Relaxed surfaces of Si2BP (I-42d)

Miller indices refer to the conventional cell with roughly a = 5.0 Å, c = 9.9 Å. A slab's termination, or an adsorbate's site, needn't be the most stable one. Unless it was free, the lattice is the bulk crystal's, which may come from another functional.

A (100) slab (16 B, 16 P and 32 Si atoms), relaxed in r2SCAN+rVV10 with the first 20 atoms held:
64
Lattice="4.959 0 0 0 9.8471 0 0 0 33.5561" pbc="T T F"
Si 3.719 6.154 14.056
Si 1.483 3.693 14.299
Si 0.997 8.616 14.299
Si 3.719 1.231 14.541
B 0 0 15.538
B 2.48 2.462 15.538
P 0 4.924 15.538
P 2.48 7.385 15.538
Si 1.24 1.231 16.535
Si 3.476 3.693 16.778
Si 3.962 8.616 16.778
Si 1.24 6.154 17.021
P 2.48 0 18.018
P 0 2.462 18.018
B 2.48 4.924 18.018
B 0 7.385 18.018
Si 3.719 6.154 19.015
Si 1.483 3.693 19.258
Si 0.997 8.616 19.258
Si 3.719 1.231 19.5
Si 1.972 6.109 7.496
Si 3.604 7.879 7.453
P 2.562 9.781 7.927
P 4.369 3.082 8.001
B 0.328 7.16 8.167
B 2.872 4.48 8.25
Si 3.825 6.093 9.225
Si 1.327 3.581 9.269
Si 1.117 8.675 9.294
Si 3.696 1.325 9.429
B 4.952 0.043 10.478
B 2.383 2.398 10.551
P 2.507 7.394 10.625
P 0.083 4.884 10.68
Si 1.207 1.198 11.575
Si 3.428 3.649 11.784
Si 3.987 8.654 11.786
Si 1.266 6.176 12.116
P 4.936 2.449 13.049
B 2.494 4.906 13.064
B 4.958 7.41 13.059
P 2.482 9.844 13.054
B 2.48 2.486 20.497
P 4.956 4.92 20.502
P 2.502 7.373 20.507
B 4.945 9.83 20.493
Si 1.214 1.252 21.44
Si 3.451 3.731 21.77
Si 4.01 8.573 21.773
Si 1.272 6.122 21.981
P 4.932 2.47 22.932
P 2.397 9.808 22.876
B 0.097 7.321 23.005
B 2.487 4.966 23.078
Si 3.742 6.249 24.127
Si 3.614 1.169 24.331
Si 1.363 3.752 24.262
Si 1.153 8.504 24.287
B 4.566 9.403 25.306
B 2.151 2.236 25.389
P 4.877 4.857 25.629
P 3.069 8.005 25.555
Si 0.508 1.186 26.06
Si 3.834 2.955 26.103
